Relaxed crystal structures

Ga (P42/mnm), relaxed in r2SCAN:
{"group": "P4_2/mnm", "cell": {"a": 6.999, "c": 2.725}, "sites": [["Ga", "4f", 0.2637, 0.2637, 0], ["Ga", "2a", 0, 0, 0]]}

Al2H (P42/mnm), relaxed in r2SCAN:
{"group": "P4_2/mnm", "cell": {"a": 4.991, "c": 2.818}, "sites": [["Al", "4f", 0.2825, 0.2825, 0], ["H", "2a", 0, 0, 0]]}

Ni2H (Pnnm), relaxed in r2SCAN:
{"group": "Pnnm", "cell": {"a": 4.18, "b": 4.39, "c": 2.512}, "sites": [["Ni", "4g", 0.2481, 0.3377, 0], ["H", "2a", 0, 0, 0]]}

NiPb2 (P42/mnm), relaxed in r2SCAN:
{"group": "P4_2/mnm", "cell": {"a": 6.296, "c": 3.681}, "sites": [["Pb", "4f", 0.2895, 0.2895, 0], ["Ni", "2a", 0, 0, 0]]}

NiPb2 (P42/mnm), relaxed in PBEsol:
{"group": "P4_2/mnm", "cell": {"a": 6.27, "c": 3.628}, "sites": [["Pb", "4f", 0.2886, 0.2886, 0], ["Ni", "2a", 0, 0, 0]]}

CuPb2 (P42/mnm), relaxed in r2SCAN:
{"group": "P4_2/mnm", "cell": {"a": 6.517, "c": 3.767}, "sites": [["Pb", "4f", 0.2879, 0.2879, 0], ["Cu", "2a", 0, 0, 0]]}
